Relaxed point defects in Zr6P2O (C2/m)

Each is one defect in a periodic cell, named by the atoms that it adds and removes. Nearby atoms may have rearranged, and its site needn't be the most stable one. Unless it was free, the lattice is the bulk crystal's, which may come from another functional.

One interstitial He atom (HeO2P4Zr12), relaxed in r2SCAN with the lattice free:
19
Lattice="5.4954 -1.7596 -0.0029 0.0069 7.0594 -0.0019 -0.2987 -3.5322 8.3945" pbc="T T T"
Zr 1.427 1.758 0.406
Zr 1.438 5.285 0.382
Zr 4.627 -1.884 2.045
P 2.624 -0.013 2.02
P 2.588 3.523 2.048
Zr 4.669 1.875 2.062
He 4.961 0.034 3.299
Zr 1.371 -1.762 3.651
Zr 1.492 1.741 3.669
Zr 3.714 3.529 4.678
Zr 3.638 -0.02 4.778
Zr 0.38 -0.018 6.235
Zr 0.389 3.528 6.232
P 2.41 -1.793 6.288
P 2.42 1.774 6.292
Zr 3.595 -0.011 7.918
Zr 3.609 -3.533 7.955
O 5.118 -1.757 8.344
O 5.128 1.746 8.348

One interstitial B atom (BO8P16Zr48), relaxed in r2SCAN with the lattice free:
73
Lattice="0.2882 -7.0649 -8.399 -0.2882 -7.0649 8.3989 -11.138 0 8.3999" pbc="T T T"
O 0.27 -7.067 -8.343
Zr -0.472 -7.067 -6.252
Zr -3.73 -7.067 -4.686
Zr -1.401 -8.842 -3.701
Zr -1.401 -5.292 -3.701
Zr -4.681 -8.833 -2.136
P -2.624 -7.067 -2.119
Zr -4.681 -5.301 -2.136
Zr -1.485 -12.37 -0.416
Zr -1.487 -8.845 -0.444
Zr -6.891 -7.067 -0.399
Zr -1.487 -5.289 -0.444
Zr -1.485 -1.765 -0.416
O 0.001 -10.6 -0.005
O -5.424 -8.847 -0.004
O -5.424 -5.287 -0.004
O 0.001 -3.535 -0.005
Zr -3.943 -10.605 0.406
Zr -3.958 -7.067 0.391
Zr -3.943 -3.529 0.406
Zr -0.821 -7.067 2.025
P -2.82 -12.365 2.106
Zr -0.762 -10.611 2.121
Zr -6.167 -8.833 2.128
P -2.832 -8.836 2.097
P -8.225 -7.067 2.11
Zr -6.167 -5.301 2.128
P -2.832 -5.298 2.097
Zr -0.762 -3.524 2.122
P -2.82 -1.769 2.106
Zr -4.03 -10.598 3.711
Zr -9.448 -8.842 3.693
Zr -4.062 -7.067 3.706
Zr -9.448 -5.292 3.693
Zr -4.03 -3.536 3.711
B -0.144 -7.067 4.195
Zr -7.107 -10.601 4.679
Zr -1.697 -8.77 4.717
Zr -7.119 -7.067 4.678
Zr -1.697 -5.364 4.717
Zr -7.107 -3.533 4.679
Zr -10.377 -7.067 6.243
P -8.305 -12.363 6.294
Zr -10.375 -10.589 6.269
P -2.921 -10.592 6.295
P -8.317 -8.834 6.285
Zr -4.987 -8.838 6.258
P -2.983 -7.067 6.325
P -8.317 -5.301 6.285
Zr -4.987 -5.296 6.258
Zr -10.375 -3.546 6.269
P -2.921 -3.542 6.295
P -8.305 -1.771 6.294
Zr -7.194 -10.594 7.985
Zr -7.192 -7.067 7.977
Zr -7.194 -3.54 7.985
O -11.119 -7.067 8.335
O -5.713 -8.828 8.395
O -5.713 -5.307 8.395
Zr -9.65 -12.354 8.835
Zr -9.652 -8.829 8.806
Zr -4.233 -7.067 8.813
Zr -9.652 -5.305 8.806
Zr -9.65 -1.78 8.835
P -8.504 -10.592 10.495
Zr -6.438 -8.838 10.532
P -8.442 -7.067 10.464
Zr -6.438 -5.296 10.532
P -8.504 -3.542 10.495
Zr -9.729 -8.771 12.072
Zr -9.729 -5.364 12.072
Zr -7.363 -7.067 13.084
Zr -10.604 -7.067 14.764

One interstitial C atom (CO8P16Zr48), relaxed in r2SCAN with the lattice free:
73
Lattice="0.2833 -7.069 -8.3761 -0.2833 -7.069 8.3761 -11.1181 0 8.3715" pbc="T T T"
O 0.265 -7.07 -8.347
Zr -0.48 -7.07 -6.243
Zr -3.738 -7.07 -4.686
Zr -1.413 -8.848 -3.701
Zr -1.413 -5.292 -3.701
Zr -4.683 -8.843 -2.139
P -2.633 -7.07 -2.12
Zr -4.683 -5.298 -2.139
Zr -1.495 -12.382 -0.427
Zr -1.502 -8.85 -0.446
Zr -6.899 -7.07 -0.404
Zr -1.502 -5.29 -0.446
Zr -1.495 -1.759 -0.427
O -0.015 -10.605 -0.009
O -5.432 -8.851 -0.011
O -0.012 -7.07 -0.047
O -5.432 -5.29 -0.011
O -0.015 -3.536 -0.009
Zr -3.951 -10.609 0.398
Zr -3.965 -7.07 0.382
Zr -3.951 -3.532 0.398
P -2.821 -12.369 2.091
Zr -0.764 -10.608 2.119
Zr -6.182 -8.843 2.118
P -2.833 -8.835 2.084
P -8.232 -7.07 2.098
Zr -0.808 -7.07 2.064
Zr -6.182 -5.298 2.118
P -2.833 -5.305 2.084
Zr -0.764 -3.532 2.119
P -2.821 -1.772 2.091
Zr -4.035 -10.599 3.689
Zr -9.452 -8.848 3.679
Zr -4.07 -7.07 3.688
Zr -9.452 -5.292 3.679
Zr -4.035 -3.541 3.689
C -0.157 -7.07 4.179
Zr -7.113 -10.61 4.665
Zr -1.685 -8.743 4.68
Zr -7.126 -7.07 4.664
Zr -1.685 -5.398 4.68
Zr -7.113 -3.53 4.665
Zr -10.384 -10.601 6.235
Zr -4.987 -8.842 6.23
Zr -10.385 -7.07 6.222
Zr -4.987 -5.299 6.23
Zr -10.384 -3.539 6.235
P -8.315 -12.374 6.271
P -2.912 -10.589 6.261
P -8.327 -8.841 6.264
P -2.993 -7.07 6.3
P -8.327 -5.3 6.264
P -2.912 -3.551 6.261
P -8.315 -1.766 6.271
Zr -7.196 -7.07 7.947
Zr -7.197 -10.601 7.956
Zr -7.197 -3.54 7.956
O -5.716 -8.83 8.365
O -5.716 -5.31 8.365
Zr -9.646 -12.359 8.8
Zr -9.653 -8.828 8.781
Zr -4.235 -7.07 8.784
Zr -9.653 -5.313 8.781
Zr -9.646 -1.781 8.8
P -8.439 -7.07 10.43
P -8.519 -10.589 10.469
Zr -6.445 -8.842 10.501
Zr -6.445 -5.299 10.501
P -8.519 -3.551 10.469
Zr -9.746 -8.743 12.051
Zr -9.746 -5.398 12.051
Zr -7.362 -7.07 13.043
Zr -10.623 -7.07 14.667

One interstitial N atom (NO8P16Zr48), relaxed in r2SCAN with the lattice free:
73
Lattice="0.2785 -7.0657 -8.3664 -0.2785 -7.0657 8.3664 -11.1025 0 8.3561" pbc="T T T"
Zr -0.458 -7.068 -6.237
Zr -3.719 -7.068 -4.685
Zr -1.395 -8.848 -3.699
Zr -1.395 -5.289 -3.699
Zr -4.662 -8.841 -2.138
P -2.614 -7.068 -2.118
Zr -4.662 -5.295 -2.138
Zr -1.476 -12.379 -0.43
Zr -1.487 -8.848 -0.441
Zr -6.881 -7.068 -0.403
Zr -1.487 -5.288 -0.441
Zr -1.476 -1.758 -0.43
O 0.001 -10.601 -0.005
O -5.411 -8.846 -0.01
O -10.814 -7.068 0.001
O -0.009 -7.068 -0.021
O -5.411 -5.29 -0.01
O 0 -3.535 -0.005
Zr -3.93 -10.604 0.398
Zr -3.942 -7.068 0.383
Zr -3.93 -3.532 0.398
P -2.796 -12.363 2.084
Zr -0.739 -10.597 2.127
Zr -6.161 -8.841 2.119
P -2.809 -8.83 2.08
P -8.209 -7.068 2.098
Zr -0.775 -7.068 2.087
Zr -6.161 -5.295 2.119
P -2.809 -5.306 2.08
Zr -0.739 -3.539 2.127
P -2.796 -1.773 2.084
Zr -4.011 -10.595 3.681
Zr -9.428 -8.848 3.68
Zr -4.04 -7.068 3.682
Zr -9.428 -5.289 3.68
Zr -4.011 -3.541 3.681
N -0.139 -7.068 4.179
Zr -7.091 -10.607 4.666
Zr -1.659 -8.733 4.671
Zr -7.104 -7.068 4.666
Zr -1.659 -5.403 4.671
Zr -7.091 -3.529 4.666
Zr -10.362 -10.605 6.22
P -2.883 -10.582 6.248
Zr -4.96 -8.836 6.222
Zr -10.365 -7.068 6.217
Zr -4.96 -5.3 6.222
P -2.883 -3.554 6.248
Zr -10.362 -3.531 6.22
P -8.293 -12.372 6.267
P -8.305 -8.838 6.262
P -2.966 -7.068 6.294
P -8.305 -5.298 6.262
P -8.293 -1.764 6.267
Zr -7.171 -10.598 7.949
Zr -7.173 -7.068 7.94
Zr -7.171 -3.539 7.949
O -5.69 -8.825 8.357
O -5.69 -5.311 8.357
Zr -9.615 -12.353 8.788
Zr -9.625 -8.823 8.777
Zr -4.207 -7.068 8.774
Zr -9.625 -5.313 8.777
Zr -9.615 -1.783 8.788
P -8.414 -7.068 10.419
P -8.497 -10.582 10.465
Zr -6.42 -8.836 10.492
Zr -6.42 -5.3 10.492
P -8.497 -3.554 10.465
Zr -9.721 -8.733 12.043
Zr -9.721 -5.403 12.043
Zr -7.34 -7.068 13.031
Zr -10.605 -7.068 14.626

One interstitial F atom (FO8P16Zr48), relaxed in r2SCAN with the lattice free:
73
Lattice="0.2813 -7.0706 -8.3759 -0.2813 -7.0706 8.3759 -11.1079 0 8.369" pbc="T T T"
Zr -0.441 -7.067 -6.265
Zr -3.72 -7.048 -4.7
Zr -1.404 -8.836 -3.712
Zr -1.384 -5.308 -3.713
Zr -4.674 -8.836 -2.169
Zr -4.651 -5.281 -2.161
P -2.608 -10.604 -2.111
P -2.608 -7.069 -2.111
P -2.576 -3.538 -2.115
Zr -6.888 -7.05 -0.462
Zr -1.467 -12.365 -0.427
Zr -1.471 -8.836 -0.436
Zr -1.467 -5.308 -0.427
Zr -1.463 -1.766 -0.422
O -5.413 -8.836 -0.049
O -5.401 -5.301 -0.024
Zr -3.92 -10.599 0.399
Zr -3.92 -7.074 0.399
Zr -3.913 -3.552 0.415
Zr -6.218 -8.836 1.984
P -2.77 -12.363 2.081
Zr -0.718 -10.597 2.115
P -2.744 -8.836 2.056
P -8.225 -7.064 2.067
Zr -0.718 -7.075 2.115
Zr -6.15 -5.321 2.113
P -2.77 -5.309 2.081
Zr -0.723 -3.535 2.11
P -2.787 -1.766 2.096
Zr -3.972 -10.591 3.655
Zr -9.424 -8.836 3.666
Zr -3.972 -7.081 3.655
Zr -9.417 -5.294 3.665
Zr -4.002 -3.554 3.676
F -5.541 -8.836 4.164
Zr -7.111 -10.591 4.673
Zr -1.659 -8.836 4.663
Zr -7.111 -7.081 4.673
Zr -1.666 -5.294 4.663
Zr -7.081 -3.554 4.652
P -8.312 -12.363 6.247
Zr -10.364 -10.597 6.213
Zr -10.364 -7.075 6.213
P -8.312 -5.309 6.247
Zr -4.932 -5.321 6.215
Zr -10.36 -3.535 6.218
P -8.295 -1.766 6.232
P -8.339 -8.836 6.272
Zr -4.865 -8.836 6.344
P -2.857 -7.064 6.261
Zr -7.162 -10.599 7.929
Zr -7.162 -7.074 7.929
Zr -7.169 -3.552 7.913
O -11.095 -10.593 8.349
O -11.095 -7.079 8.349
O -11.095 -3.542 8.349
O -5.669 -8.836 8.377
O -5.682 -5.301 8.352
Zr -9.619 -1.766 8.75
Zr -9.616 -12.365 8.755
Zr -9.611 -8.836 8.764
Zr -4.194 -7.05 8.791
Zr -9.616 -5.308 8.755
P -8.475 -10.604 10.439
P -8.475 -7.069 10.439
P -8.506 -3.538 10.443
Zr -6.408 -8.836 10.498
Zr -6.431 -5.281 10.489
Zr -9.679 -8.836 12.04
Zr -9.698 -5.308 12.041
Zr -7.362 -7.048 13.028
Zr -10.641 -7.067 14.594
O -11.376 -7.06 16.724

One interstitial Mg atom (MgO8P16Zr48), relaxed in r2SCAN with the lattice free:
73
Lattice="0.2912 -7.0502 -8.429 -0.2912 -7.0502 8.429 -11.2748 0 8.4298" pbc="T T T"
O 0.254 -7.053 -8.338
Zr -0.488 -7.053 -6.259
Zr -3.773 -7.053 -4.698
Zr -1.449 -8.834 -3.686
Zr -1.449 -5.271 -3.686
Zr -4.785 -8.802 -2.137
P -2.704 -7.053 -2.12
Zr -4.785 -5.303 -2.137
Zr -1.508 -8.852 -0.479
Zr -1.508 -5.253 -0.479
Zr -1.507 -12.342 -0.433
Zr -6.978 -7.053 -0.41
Zr -1.507 -1.763 -0.433
O 0.001 -10.578 -0.005
O -5.491 -8.836 -0.003
O -5.491 -5.269 -0.003
O 0.001 -3.527 -0.005
Zr -3.994 -10.593 0.41
Zr -4.003 -7.053 0.404
Zr -3.994 -3.512 0.41
Zr -1.006 -7.053 1.833
P -2.846 -12.347 2.113
P -8.192 -10.557 2.055
Zr -6.2 -8.803 2.129
P -2.92 -8.848 2.112
P -8.279 -7.053 2.112
Zr -6.2 -5.302 2.129
P -2.92 -5.257 2.112
P -8.192 -3.548 2.055
P -2.846 -1.758 2.113
Zr -0.806 -10.558 2.155
Zr -0.806 -3.547 2.155
Zr -4.103 -10.62 3.73
Zr -9.535 -8.834 3.678
Zr -4.082 -7.053 3.73
Zr -9.535 -5.271 3.678
Zr -4.103 -3.485 3.73
Mg -0.153 -7.053 4.22
Zr -7.172 -10.537 4.688
Zr -7.209 -7.053 4.689
Zr -7.172 -3.568 4.688
Zr -1.876 -8.94 4.793
Zr -1.876 -5.165 4.793
Zr -10.494 -7.053 6.25
P -8.347 -12.307 6.308
Zr -10.465 -10.599 6.265
P -8.427 -8.809 6.307
Zr -5.074 -8.808 6.292
P -3.038 -7.053 6.345
P -8.427 -5.296 6.307
Zr -5.074 -5.297 6.292
Zr -10.465 -3.506 6.265
P -8.347 -1.798 6.308
P -3.085 -10.6 6.367
P -3.085 -3.505 6.367
Zr -7.279 -10.561 8.012
Zr -7.29 -7.053 8
Zr -7.279 -3.544 8.012
O -11.236 -7.053 8.328
O -5.782 -8.803 8.424
O -5.782 -5.302 8.424
Zr -4.275 -7.053 8.848
Zr -9.765 -12.303 8.9
Zr -9.767 -8.816 8.851
Zr -9.767 -5.29 8.851
Zr -9.765 -1.802 8.9
P -8.532 -7.053 10.502
Zr -6.492 -8.807 10.556
Zr -6.492 -5.299 10.556
Zr -9.695 -8.933 12.055
Zr -9.695 -5.172 12.055
Zr -7.482 -7.053 13.117
Zr -10.545 -7.053 15.021
